Relaxed structures from a DFT study of these cases:
- (cyclopentadienyl)trimethoxohafnium adsorbed on amorphous Si3N4 with 4.3 NH2 and 4.3 NH per nm²
- the reaction N-H* + HfCp(OMe)3 → N-Hf(C5H5)(OMe)2* + MeOH (HfCp(OMe)3 = (cyclopentadienyl)trimethoxohafnium) on amorphous Si3N4 with 4.3 NH2 and 4.3 NH per nm²
- the reaction N-H* + HfCp(OMe)3 → N-Hf(OMe)3* + CpH (HfCp(OMe)3 = (cyclopentadienyl)trimethoxohafnium) on amorphous Si3N4 with 4.3 NH2 and 4.3 NH per nm²

They can include metastable forms and reference structures, such as a clean host or a free molecule. Learned potentials proposed many of the starting structures, and made any amorphous part.

A slab (C8H42HfN46O3Si31), relaxed in r2SCAN+rVV10 with the first 39 atoms held:
131
Lattice="10.7284 0 0 0.5929 10.8538 0 0 0 30" pbc="T T F"
H 2.188 4.547 6
H 5.754 2.33 6.18
H 10.494 4.26 6.169
H 3.997 7.335 6.398
H 6.981 8.052 6.418
H 3.483 2.948 6.589
H 6.258 10.457 6.727
H 5.228 4.858 6.786
Si 1.007 4.578 6.898
H 1.956 8.568 7.009
H 10.335 1.802 7.178
N 3.734 6.919 7.282
Si 5.192 1.868 7.478
N 3.711 2.662 7.536
N 8.811 6.255 7.483
H 2.967 10.382 7.474
N 5.474 0.144 7.553
H 8.732 0.884 7.606
H 11.187 8.916 7.608
N 0.959 6.191 7.706
Si 7.428 7.49 7.714
N 8.138 0.096 7.828
Si 4.791 5.75 7.882
Si 2.231 7.385 7.867
N 10.335 8.554 8.019
N 1.193 3.546 8.276
Si 10.277 6.88 8.401
N 3.258 10.443 8.433
Si 10.619 2.415 8.501
N 6.178 6.616 8.522
Si 6.696 0.455 8.708
N 6.376 2.136 8.84
Si 2.89 3.427 8.774
Si 9.291 9.658 8.783
Si 8.696 4.95 8.914
N 7.897 8.588 8.904
N 9.094 3.269 8.985
N 3.942 4.813 9.137
N 2.371 7.853 9.543
Si 2.24 0.806 9.6
N 0.528 1.135 9.577
Si 3.451 9.269 9.653
Si 7.491 3.035 9.832
N 9.79 5.978 9.782
N 7.275 4.75 9.897
N 3.075 2.264 9.99
N 4.965 8.668 10.012
Si 6.621 8.93 10.007
Si 6.404 6.202 10.215
N 7.126 10.529 10.338
N 9.703 10.455 10.32
Si 3.908 5.086 10.822
N 3.34 10.581 10.82
Si 10.571 0.213 10.953
Si 1.996 7.094 11.121
N 6.937 7.639 11.142
N 4.994 6.275 11.219
N 2.296 5.349 11.284
N 7.761 2.458 11.446
Si 10.054 5.763 11.435
Si 8.456 10.273 11.483
Si 3.631 2.44 11.617
N 4.626 3.781 11.62
Si 4.764 7.944 11.638
N 0.407 7.06 11.749
N 10.513 4.11 11.755
N 1.027 9.699 11.804
N 4.711 1.229 12.179
Si 9.409 2.797 12.236
N 3.079 7.998 12.151
Si 4.3 10.699 12.233
N 10.438 1.368 12.269
N 8.966 8.811 12.325
Si 1.428 4.254 12.362
Si 10.651 8.564 12.45
Si 6.42 1.727 12.488
H 4.986 4.063 12.523
N 8.767 6.039 12.522
Si 7.904 7.482 12.549
N 2.192 2.694 12.56
N 5.222 9.309 12.693
N 7.249 0.259 12.84
H 6.19 9.624 12.751
H 8.497 5.248 13.104
Si 1.215 1.434 13.243
Si 2.207 9.209 13.188
N 2.355 0.008 13.426
H 7.732 0.138 13.718
N 8.943 3.314 13.825
N 6.206 2.673 13.907
H 6.627 3.58 14.029
N 1.42 4.918 13.963
N 6.948 7.371 13.97
N 0.725 8.711 13.974
H 0.795 5.704 14.092
H 6.229 8.054 14.153
H 5.287 2.591 14.326
H 8.324 2.716 14.359
H 9.762 3.515 14.388
H 2.583 6.82 14.612
H 1.231 4.216 14.671
H 4.318 7.035 14.721
H 0.713 8.065 14.749
O 3.213 8.796 14.7
N 0.608 1.856 14.797
H 7.435 7.122 14.819
H 10.436 1.43 14.977
H 7.003 9.881 15.042
C 3.358 7.429 15.071
O 3.513 1.737 15.249
H 3.454 3.778 15.439
Hf 3.954 10.626 15.545
H 1.21 1.654 15.584
C 6.375 10.003 15.91
C 3.559 2.877 16.055
H 3.3 7.333 16.16
H 5.581 7.947 16.259
H 6.005 1.305 16.375
C 5.588 0.345 16.638
H 4.506 2.947 16.613
C 5.627 8.982 16.551
O 2.414 10.796 16.688
H 2.746 2.879 16.796
H 1.412 9.167 17.452
C 4.705 0.073 17.703
C 4.958 9.554 17.65
C 1.646 10.21 17.693
H 0.701 10.752 17.801
H 4.292 9.036 18.325
H 4.322 0.794 18.41
H 2.168 10.238 18.657

A slab (C8H42HfN46O3Si31), relaxed in r2SCAN+rVV10 with the first 39 atoms held:
131
Lattice="10.7284 0 0 0.5929 10.8538 0 0 0 30" pbc="T T F"
H 2.188 4.547 6
H 5.754 2.33 6.18
H 10.494 4.26 6.169
H 3.997 7.335 6.398
H 6.981 8.052 6.418
H 3.483 2.948 6.589
H 6.258 10.457 6.727
H 5.228 4.858 6.786
Si 1.007 4.578 6.898
H 1.956 8.568 7.009
H 10.335 1.802 7.178
N 3.734 6.919 7.282
Si 5.192 1.868 7.478
N 3.711 2.662 7.536
N 8.811 6.255 7.483
H 2.967 10.382 7.474
N 5.474 0.144 7.553
H 8.732 0.884 7.606
H 11.187 8.916 7.608
N 0.959 6.191 7.706
Si 7.428 7.49 7.714
N 8.138 0.096 7.828
Si 4.791 5.75 7.882
Si 2.231 7.385 7.867
N 10.335 8.554 8.019
N 1.193 3.546 8.276
Si 10.277 6.88 8.401
N 3.258 10.443 8.433
Si 10.619 2.415 8.501
N 6.178 6.616 8.522
Si 6.696 0.455 8.708
N 6.376 2.136 8.84
Si 2.89 3.427 8.774
Si 9.291 9.658 8.783
Si 8.696 4.95 8.914
N 7.897 8.588 8.904
N 9.094 3.269 8.985
N 3.942 4.813 9.137
N 2.371 7.853 9.543
Si 2.266 0.795 9.615
N 0.547 1.142 9.555
Si 3.486 9.262 9.63
Si 7.495 3.029 9.839
N 9.803 5.958 9.789
N 7.275 4.743 9.893
N 3.078 2.264 9.998
N 4.983 8.627 9.992
Si 6.639 8.923 10.04
Si 6.428 6.205 10.22
N 7.105 10.535 10.34
N 9.648 10.542 10.3
Si 3.931 5.093 10.821
N 3.431 10.561 10.807
Si 10.532 0.273 10.888
Si 1.972 7.077 11.107
N 7.02 7.603 11.118
N 5.013 6.285 11.244
N 2.32 5.353 11.319
N 7.783 2.455 11.456
Si 10.032 5.746 11.454
Si 8.436 10.347 11.497
Si 3.662 2.449 11.618
N 4.653 3.787 11.585
Si 4.717 7.952 11.613
N 0.971 9.681 11.583
N 0.389 7.047 11.761
N 10.529 4.12 11.86
N 3.042 8.005 12.133
N 4.739 1.263 12.233
N 10.492 1.357 12.259
Si 9.426 2.761 12.286
N 8.981 8.87 12.325
Si 4.371 10.705 12.27
Si 1.47 4.257 12.396
Si 10.649 8.582 12.407
Si 6.444 1.76 12.536
H 5.124 4.007 12.456
N 8.715 6.03 12.511
N 2.24 2.715 12.586
Si 7.935 7.534 12.551
N 5.252 9.28 12.6
Si 2.136 9.378 12.825
N 7.383 0.38 12.892
Si 1.273 1.418 13.236
H 8.604 5.354 13.261
N 2.93 10.84 13.313
H 5.838 9.144 13.419
H 4.293 5.998 13.703
H 7.852 10.657 13.712
N 6.164 2.825 13.844
N 8.961 3.156 13.913
N 0.862 8.808 13.861
N 1.448 4.966 14.039
H 0.926 5.843 14.007
N 7.149 7.778 14.069
H 6.848 3.474 14.198
H 8.433 2.402 14.344
H 5.3 2.767 14.359
H 6.493 7.096 14.431
H 9.815 3.206 14.466
H 0.841 4.333 14.567
H 0.952 8.101 14.585
C 4.401 6.257 14.745
N 0.783 1.941 14.794
H 7.79 8.041 14.807
H 3.369 8.232 14.883
H 0.223 1.293 15.333
H 1.53 2.343 15.364
C 3.907 7.433 15.366
H 5.516 4.524 15.607
C 5.055 5.488 15.743
O 2.744 3.507 16.142
O 0.875 6.549 16.07
Hf 2.575 5.5 16.238
C 4.219 7.37 16.738
H 3.195 1.602 16.773
H 9.787 7.193 16.785
H 11.113 8.36 16.94
C 4.932 6.167 16.97
C 10.859 7.294 16.997
C 3.349 2.647 17.072
H 4.434 2.818 17.133
H 3.946 8.102 17.483
H 5.289 5.814 17.926
H 11.04 6.949 18.022
H 2.932 2.789 18.076
O 2.331 5.408 18.163
C 2.74 5.706 19.457
H 3.503 6.497 19.471
H 3.163 4.821 19.948
H 1.892 6.05 20.06

A slab (C8H42HfN46O3Si31), relaxed in r2SCAN+rVV10 with the first 39 atoms held:
131
Lattice="10.7284 0 0 0.5929 10.8538 0 0 0 30" pbc="T T F"
H 2.188 4.547 6
H 5.754 2.33 6.18
H 10.494 4.26 6.169
H 3.997 7.335 6.398
H 6.981 8.052 6.418
H 3.483 2.948 6.589
H 6.258 10.457 6.727
H 5.228 4.858 6.786
Si 1.007 4.578 6.898
H 1.956 8.568 7.009
H 10.335 1.802 7.178
N 3.734 6.919 7.282
Si 5.192 1.868 7.478
N 3.711 2.662 7.536
N 8.811 6.255 7.483
H 2.967 10.382 7.474
N 5.474 0.144 7.553
H 8.732 0.884 7.606
H 11.187 8.916 7.608
N 0.959 6.191 7.706
Si 7.428 7.49 7.714
N 8.138 0.096 7.828
Si 4.791 5.75 7.882
Si 2.231 7.385 7.867
N 10.335 8.554 8.019
N 1.193 3.546 8.276
Si 10.277 6.88 8.401
N 3.258 10.443 8.433
Si 10.619 2.415 8.501
N 6.178 6.616 8.522
Si 6.696 0.455 8.708
N 6.376 2.136 8.84
Si 2.89 3.427 8.774
Si 9.291 9.658 8.783
Si 8.696 4.95 8.914
N 7.897 8.588 8.904
N 9.094 3.269 8.985
N 3.942 4.813 9.137
N 2.371 7.853 9.543
Si 2.255 0.795 9.615
N 0.535 1.141 9.561
Si 3.476 9.262 9.637
Si 7.494 3.03 9.849
N 9.793 5.971 9.78
N 7.277 4.749 9.899
N 3.075 2.259 9.996
N 4.976 8.643 9.989
Si 6.624 8.934 10.01
Si 6.409 6.203 10.22
N 7.103 10.535 10.343
N 9.653 10.518 10.304
Si 3.932 5.069 10.826
N 3.39 10.559 10.817
Si 10.521 0.283 10.904
Si 2.015 7.054 11.104
N 4.997 6.272 11.226
N 6.924 7.65 11.16
N 2.322 5.329 11.305
Si 10.044 5.748 11.433
N 7.784 2.453 11.467
Si 8.434 10.296 11.489
Si 3.658 2.439 11.621
N 4.666 3.765 11.588
Si 4.799 7.947 11.63
N 0.939 9.693 11.643
N 0.418 7.037 11.725
N 10.521 4.117 11.792
N 3.079 8.012 12.134
N 4.724 1.239 12.236
N 10.48 1.365 12.274
Si 9.437 2.778 12.272
N 8.975 8.811 12.303
Si 4.324 10.701 12.291
Si 1.431 4.25 12.395
Si 10.635 8.533 12.371
Si 6.442 1.725 12.542
H 5.116 3.998 12.468
N 8.737 6.032 12.489
N 2.234 2.713 12.585
Si 7.896 7.491 12.572
N 5.216 9.283 12.701
Si 2.147 9.353 12.816
N 7.272 0.255 12.873
H 6.176 9.572 12.872
H 8.486 5.28 13.123
Si 1.278 1.427 13.276
N 2.889 10.818 13.331
H 7.747 0.05 13.746
N 6.223 2.788 13.852
N 9.026 3.264 13.886
N 0.901 8.619 13.879
N 1.274 4.848 14.011
N 7.002 7.414 14.023
H 1.177 7.663 14.105
H 6.943 3.419 14.171
H 0.652 5.627 14.217
H 9.824 3.714 14.324
H 6.267 8.065 14.252
H 8.713 2.527 14.506
H 5.449 2.664 14.484
H 2.12 4.932 14.562
H 7.554 7.196 14.842
N 0.948 1.817 14.899
H 0.858 2.801 15.113
H 0.238 1.255 15.351
O 10.198 6.994 15.421
O 9.965 10.541 15.411
H 3.194 8.166 15.528
H 7.747 0.948 15.687
H 8.825 5.479 15.715
Hf 10.784 8.822 16.081
H 2.619 10.707 16.14
C 8.671 0.627 16.19
C 9.692 5.942 16.205
H 10.449 5.155 16.334
H 7.615 9.256 16.308
H 9.276 1.529 16.37
C 2.597 8.492 16.37
C 2.304 9.836 16.698
H 7.578 7.655 17.073
H 8.394 0.226 17.17
H 9.389 6.281 17.202
C 7.926 8.69 17.198
H 1.991 6.573 17.333
C 1.97 7.654 17.321
O 9.309 8.736 17.401
C 1.492 9.827 17.857
H 7.399 9.108 18.064
C 1.287 8.479 18.241
H 1.083 10.694 18.355
H 0.671 8.144 19.06

A slab (C8H42HfN46O3Si31), relaxed in r2SCAN+rVV10 with the first 39 atoms held:
131
Lattice="10.7284 0 0 0.5929 10.8538 0 0 0 30" pbc="T T F"
H 2.188 4.547 6
H 5.754 2.33 6.18
H 10.494 4.26 6.169
H 3.997 7.335 6.398
H 6.981 8.052 6.418
H 3.483 2.948 6.589
H 6.258 10.457 6.727
H 5.228 4.858 6.786
Si 1.007 4.578 6.898
H 1.956 8.568 7.009
H 10.335 1.802 7.178
N 3.734 6.919 7.282
Si 5.192 1.868 7.478
N 3.711 2.662 7.536
N 8.811 6.255 7.483
H 2.967 10.382 7.474
N 5.474 0.144 7.553
H 8.732 0.884 7.606
H 11.187 8.916 7.608
N 0.959 6.191 7.706
Si 7.428 7.49 7.714
N 8.138 0.096 7.828
Si 4.791 5.75 7.882
Si 2.231 7.385 7.867
N 10.335 8.554 8.019
N 1.193 3.546 8.276
Si 10.277 6.88 8.401
N 3.258 10.443 8.433
Si 10.619 2.415 8.501
N 6.178 6.616 8.522
Si 6.696 0.455 8.708
N 6.376 2.136 8.84
Si 2.89 3.427 8.774
Si 9.291 9.658 8.783
Si 8.696 4.95 8.914
N 7.897 8.588 8.904
N 9.094 3.269 8.985
N 3.942 4.813 9.137
N 2.371 7.853 9.543
Si 2.248 0.801 9.61
N 0.532 1.13 9.578
Si 3.467 9.266 9.642
Si 7.492 3.036 9.826
N 9.799 5.968 9.777
N 7.272 4.744 9.884
N 3.077 2.263 9.994
N 4.968 8.637 10.006
Si 6.631 8.919 10.036
Si 6.425 6.202 10.212
N 9.696 10.443 10.333
N 7.124 10.529 10.347
Si 3.912 5.1 10.821
N 3.384 10.574 10.821
Si 10.563 0.215 10.95
Si 1.961 7.087 11.106
N 7.034 7.594 11.096
N 5.017 6.278 11.244
N 2.29 5.352 11.269
N 7.767 2.479 11.444
Si 10.041 5.754 11.429
Si 8.444 10.287 11.508
Si 3.639 2.449 11.619
N 4.624 3.794 11.612
Si 4.687 7.935 11.62
N 11.107 7.066 11.748
N 10.518 4.111 11.765
N 1.037 9.708 11.799
N 3.034 7.968 12.15
N 4.733 1.257 12.2
Si 9.411 2.798 12.236
Si 4.366 10.702 12.226
N 10.447 1.373 12.264
Si 1.434 4.262 12.357
N 8.971 8.841 12.389
Si 6.442 1.752 12.505
H 5.023 4.054 12.504
N 8.734 6.008 12.494
Si 7.935 7.492 12.529
Si 10.658 8.58 12.46
N 2.201 2.708 12.563
N 5.245 9.284 12.577
N 7.311 0.321 12.858
Si 1.227 1.441 13.228
H 8.583 5.279 13.186
Si 2.225 9.227 13.169
N 2.381 0.026 13.417
H 5.874 9.162 13.359
H 7.752 0.142 13.746
N 8.958 3.302 13.841
N 6.202 2.725 13.901
N 1.443 4.949 13.952
N 7.028 7.57 14.01
N 0.752 8.728 13.975
H 6.712 3.574 14.082
H 0.837 5.754 14.063
H 6.484 6.74 14.216
H 5.283 2.683 14.319
H 8.374 2.664 14.369
H 9.8 3.458 14.387
H 2.611 6.86 14.623
H 1.23 4.268 14.672
H 4.344 7.075 14.747
O 3.254 8.831 14.677
N 0.604 1.853 14.782
H 7.6 7.783 14.819
H 0.747 8.086 14.753
H 10.471 1.364 14.989
H 6.901 10.098 14.965
C 3.381 7.477 15.081
O 3.428 1.802 15.295
H 3.485 3.849 15.39
H 1.228 1.745 15.568
Hf 3.878 10.691 15.581
C 6.309 10.158 15.865
C 3.502 2.972 16.05
H 5.596 8.07 16.135
H 3.316 7.401 16.17
H 5.893 1.441 16.42
C 5.62 9.085 16.487
C 5.511 0.459 16.654
H 4.417 3.011 16.661
H 2.65 3.063 16.741
O 2.353 10.762 16.747
C 4.966 9.587 17.627
C 4.669 0.115 17.728
H 1.404 9.257 17.779
C 1.677 10.314 17.879
H 0.164 0.037 18.017
H 4.335 9.021 18.297
H 4.287 0.793 18.478
H 2.293 10.43 18.779

A slab (C8H42HfN46O3Si31), relaxed in r2SCAN+rVV10 with the first 39 atoms held:
131
Lattice="10.7284 0 0 0.5929 10.8538 0 0 0 30" pbc="T T F"
H 2.188 4.547 6
H 5.754 2.33 6.18
H 10.494 4.26 6.169
H 3.997 7.335 6.398
H 6.981 8.052 6.418
H 3.483 2.948 6.589
H 6.258 10.457 6.727
H 5.228 4.858 6.786
Si 1.007 4.578 6.898
H 1.956 8.568 7.009
H 10.335 1.802 7.178
N 3.734 6.919 7.282
Si 5.192 1.868 7.478
N 3.711 2.662 7.536
N 8.811 6.255 7.483
H 2.967 10.382 7.474
N 5.474 0.144 7.553
H 8.732 0.884 7.606
H 11.187 8.916 7.608
N 0.959 6.191 7.706
Si 7.428 7.49 7.714
N 8.138 0.096 7.828
Si 4.791 5.75 7.882
Si 2.231 7.385 7.867
N 10.335 8.554 8.019
N 1.193 3.546 8.276
Si 10.277 6.88 8.401
N 3.258 10.443 8.433
Si 10.619 2.415 8.501
N 6.178 6.616 8.522
Si 6.696 0.455 8.708
N 6.376 2.136 8.84
Si 2.89 3.427 8.774
Si 9.291 9.658 8.783
Si 8.696 4.95 8.914
N 7.897 8.588 8.904
N 9.094 3.269 8.985
N 3.942 4.813 9.137
N 2.371 7.853 9.543
Si 2.257 0.795 9.615
N 0.536 1.137 9.562
Si 3.486 9.26 9.631
Si 7.497 3.029 9.836
N 9.806 5.957 9.785
N 7.271 4.738 9.884
N 3.074 2.261 9.999
N 4.98 8.632 10.016
Si 6.643 8.912 10.043
Si 6.428 6.2 10.217
N 7.096 10.53 10.343
N 9.638 10.522 10.319
Si 3.916 5.102 10.819
N 3.418 10.56 10.809
Si 10.518 0.268 10.898
Si 1.959 7.07 11.103
N 7.047 7.585 11.092
N 5.014 6.282 11.248
N 2.291 5.348 11.267
Si 10.032 5.739 11.447
N 7.79 2.461 11.456
Si 8.413 10.341 11.516
Si 3.648 2.45 11.622
N 4.63 3.793 11.593
Si 4.708 7.94 11.626
N 0.958 9.681 11.611
N 10.534 4.113 11.84
N 11.103 7.054 11.764
N 3.033 7.992 12.145
N 4.731 1.271 12.249
N 10.477 1.355 12.272
Si 9.43 2.777 12.278
Si 4.373 10.703 12.256
Si 1.47 4.267 12.401
Si 10.622 8.578 12.418
N 8.945 8.866 12.376
Si 6.447 1.778 12.538
H 5.08 4.049 12.463
N 8.697 5.995 12.483
N 2.224 2.697 12.588
Si 7.915 7.497 12.556
N 5.269 9.28 12.598
Si 2.138 9.363 12.836
N 7.371 0.394 12.902
Si 1.264 1.402 13.226
H 8.65 5.351 13.266
N 2.938 10.827 13.32
H 5.625 9.098 13.529
H 7.782 10.681 13.723
N 6.209 2.842 13.861
N 8.996 3.201 13.91
N 0.848 8.814 13.877
N 1.629 4.993 13.957
N 7.077 7.567 14.043
H 6.88 3.554 14.105
H 1.3 5.943 14.054
H 5.305 2.948 14.289
H 8.509 2.459 14.401
H 9.846 3.384 14.435
H 6.706 6.74 14.482
H 0.94 8.129 14.613
H 1.355 4.428 14.75
H 4.193 7.304 14.715
H 7.323 8.273 14.727
N 0.781 1.852 14.828
H 4.133 1.059 14.964
H 10.752 1.291 15.199
H 9.534 10.076 15.163
H 1.545 1.83 15.493
H 3.062 8.339 15.603
C 3.953 7.707 15.705
O 7.592 9.994 15.858
H 8.368 0.685 15.995
C 4.191 1.005 16.043
C 8.923 10.441 15.995
O 5.024 8.445 16.211
H 3.714 6.87 16.37
H 6.08 2.081 16.511
H 2.975 10.667 16.537
C 3.256 0.349 16.88
C 5.214 1.542 16.866
H 9.359 10.081 16.934
Hf 5.991 9.901 16.994
C 3.705 0.469 18.216
C 4.915 1.209 18.206
O 6.687 9.243 18.664
H 3.225 0.052 19.089
H 5.514 1.455 19.07
C 6.803 9.212 20.05
H 7.858 9.191 20.345
H 6.319 8.318 20.457
H 6.337 10.093 20.51

A slab (C8H42HfN46O3Si31), relaxed in r2SCAN+rVV10 with the first 39 atoms held:
131
Lattice="10.7284 0 0 0.5929 10.8538 0 0 0 30" pbc="T T F"
H 2.188 4.547 6
H 5.754 2.33 6.18
H 10.494 4.26 6.169
H 3.997 7.335 6.398
H 6.981 8.052 6.418
H 3.483 2.948 6.589
H 6.258 10.457 6.727
H 5.228 4.858 6.786
Si 1.007 4.578 6.898
H 1.956 8.568 7.009
H 10.335 1.802 7.178
N 3.734 6.919 7.282
Si 5.192 1.868 7.478
N 3.711 2.662 7.536
N 8.811 6.255 7.483
H 2.967 10.382 7.474
N 5.474 0.144 7.553
H 8.732 0.884 7.606
H 11.187 8.916 7.608
N 0.959 6.191 7.706
Si 7.428 7.49 7.714
N 8.138 0.096 7.828
Si 4.791 5.75 7.882
Si 2.231 7.385 7.867
N 10.335 8.554 8.019
N 1.193 3.546 8.276
Si 10.277 6.88 8.401
N 3.258 10.443 8.433
Si 10.619 2.415 8.501
N 6.178 6.616 8.522
Si 6.696 0.455 8.708
N 6.376 2.136 8.84
Si 2.89 3.427 8.774
Si 9.291 9.658 8.783
Si 8.696 4.95 8.914
N 7.897 8.588 8.904
N 9.094 3.269 8.985
N 3.942 4.813 9.137
N 2.371 7.853 9.543
Si 2.257 0.795 9.615
N 0.536 1.138 9.563
Si 3.486 9.26 9.631
Si 7.497 3.029 9.836
N 9.807 5.957 9.785
N 7.271 4.739 9.884
N 3.073 2.262 9.999
N 4.98 8.633 10.017
Si 6.643 8.912 10.043
Si 6.428 6.2 10.217
N 7.095 10.53 10.343
N 9.637 10.524 10.318
Si 3.916 5.102 10.819
N 3.418 10.56 10.809
Si 10.517 0.268 10.898
Si 1.959 7.07 11.103
N 7.046 7.584 11.092
N 5.014 6.281 11.248
N 2.291 5.348 11.267
Si 10.033 5.738 11.447
N 7.789 2.462 11.457
Si 8.413 10.341 11.516
Si 3.648 2.449 11.623
N 4.63 3.793 11.595
Si 4.708 7.939 11.628
N 0.958 9.68 11.609
N 10.534 4.113 11.839
N 11.102 7.054 11.765
N 3.032 7.991 12.146
N 4.731 1.271 12.25
N 10.477 1.355 12.272
Si 9.43 2.777 12.279
Si 4.372 10.703 12.257
Si 1.47 4.266 12.401
Si 10.621 8.578 12.418
N 8.945 8.866 12.374
Si 6.447 1.779 12.54
H 5.075 4.055 12.464
N 8.696 5.994 12.483
N 2.224 2.697 12.588
Si 7.915 7.496 12.555
N 5.269 9.279 12.6
Si 2.136 9.363 12.834
N 7.371 0.394 12.902
Si 1.263 1.401 13.226
H 8.651 5.349 13.265
N 2.937 10.827 13.319
H 5.611 9.096 13.535
H 7.783 10.683 13.723
N 6.211 2.835 13.87
N 8.995 3.205 13.909
N 0.847 8.816 13.876
N 1.63 4.992 13.958
N 7.08 7.564 14.044
H 6.875 3.559 14.101
H 1.297 5.941 14.056
H 5.3 2.957 14.28
H 8.501 2.47 14.404
H 9.844 3.387 14.436
H 6.741 6.731 14.497
H 0.937 8.134 14.615
H 1.357 4.426 14.75
H 4.268 7.203 14.726
H 7.316 8.282 14.719
N 0.777 1.851 14.827
H 4.19 1.066 14.938
H 10.742 1.294 15.194
H 9.517 10.084 15.171
H 1.538 1.824 15.496
H 3.106 8.282 15.515
C 3.984 7.647 15.686
O 7.569 10 15.85
H 8.342 0.692 15.999
C 4.189 0.986 16.016
C 8.899 10.448 15.998
O 5.038 8.396 16.214
H 3.704 6.841 16.372
H 2.974 10.604 16.379
H 6.029 2.085 16.61
C 3.224 0.292 16.785
C 5.157 1.519 16.904
H 9.328 10.089 16.94
Hf 5.972 9.879 16.989
C 3.599 0.388 18.146
C 4.793 1.15 18.218
O 6.691 9.24 18.655
H 3.673 10.796 18.983
H 5.339 1.386 19.119
C 6.831 9.181 20.038
H 7.89 9.156 20.314
H 6.355 8.279 20.435
H 6.373 10.053 20.523

A slab (H28N46Si31), relaxed in r2SCAN+rVV10 with the first 39 atoms held:
105
Lattice="10.7284 0 0 0.5929 10.8538 0 0 0 30" pbc="T T F"
H 2.188 4.547 6
H 5.754 2.33 6.18
H 10.494 4.261 6.169
H 3.997 7.335 6.398
H 6.981 8.052 6.417
H 3.483 2.948 6.589
H 6.258 10.457 6.727
H 5.228 4.859 6.786
Si 1.007 4.577 6.898
H 1.956 8.568 7.009
H 10.335 1.802 7.178
N 3.734 6.919 7.282
Si 5.192 1.868 7.478
N 3.711 2.662 7.536
N 8.811 6.255 7.483
H 2.967 10.382 7.474
N 5.474 0.144 7.553
H 8.732 0.884 7.606
H 11.187 8.916 7.608
N 0.959 6.191 7.706
Si 7.428 7.49 7.714
N 8.138 0.096 7.828
Si 4.791 5.75 7.882
Si 2.231 7.385 7.867
N 10.335 8.554 8.019
N 1.193 3.546 8.275
Si 10.277 6.88 8.401
N 3.258 10.443 8.433
Si 10.619 2.415 8.501
N 6.178 6.616 8.522
Si 6.697 0.455 8.707
N 6.376 2.136 8.839
Si 2.889 3.427 8.774
Si 9.291 9.658 8.783
Si 8.696 4.95 8.914
N 7.897 8.588 8.904
N 9.094 3.269 8.985
N 3.942 4.813 9.137
N 2.371 7.853 9.543
Si 2.256 0.796 9.613
N 0.536 1.14 9.563
Si 3.473 9.263 9.64
Si 7.494 3.032 9.844
N 9.789 5.98 9.785
N 7.277 4.749 9.901
N 3.074 2.263 9.998
N 4.975 8.639 9.988
Si 6.623 8.931 10.008
Si 6.405 6.202 10.217
N 7.103 10.533 10.341
N 9.652 10.516 10.304
Si 3.916 5.077 10.824
N 3.4 10.565 10.812
Si 10.525 0.267 10.902
Si 2.004 7.068 11.114
N 6.936 7.64 11.148
N 4.996 6.27 11.227
N 2.303 5.334 11.289
Si 10.051 5.754 11.439
N 7.776 2.462 11.467
Si 8.435 10.293 11.487
Si 3.632 2.435 11.631
N 4.628 3.773 11.616
Si 4.786 7.945 11.629
N 0.96 9.679 11.624
N 10.519 4.11 11.761
N 0.416 7.039 11.76
N 3.082 8.016 12.14
N 4.72 1.247 12.236
N 10.453 1.36 12.269
Si 9.433 2.787 12.257
N 8.969 8.816 12.312
Si 4.332 10.698 12.281
Si 1.43 4.237 12.379
Si 10.644 8.551 12.414
Si 6.432 1.738 12.528
H 5.051 4.037 12.497
N 8.758 6.042 12.52
N 2.193 2.678 12.583
Si 7.896 7.49 12.562
N 5.229 9.283 12.691
H 6.192 9.574 12.832
N 7.264 0.271 12.857
Si 2.139 9.349 12.852
H 8.491 5.266 13.116
Si 1.241 1.372 13.264
N 2.919 10.82 13.334
H 7.613 0.017 13.768
N 6.258 2.752 13.89
N 9.065 3.303 13.874
N 0.854 8.779 13.876
N 1.321 4.857 13.99
N 6.976 7.407 14.001
H 6.861 3.536 14.079
H 1.272 5.86 14.099
H 6.233 8.048 14.233
H 9.849 3.783 14.311
H 5.4 2.747 14.417
H 8.603 2.679 14.52
H 0.951 8.105 14.62
H 1.943 4.444 14.669
H 7.432 7.045 14.824
N 0.82 1.625 14.902
H 10.607 1.88 15.146
H 1.188 0.936 15.539
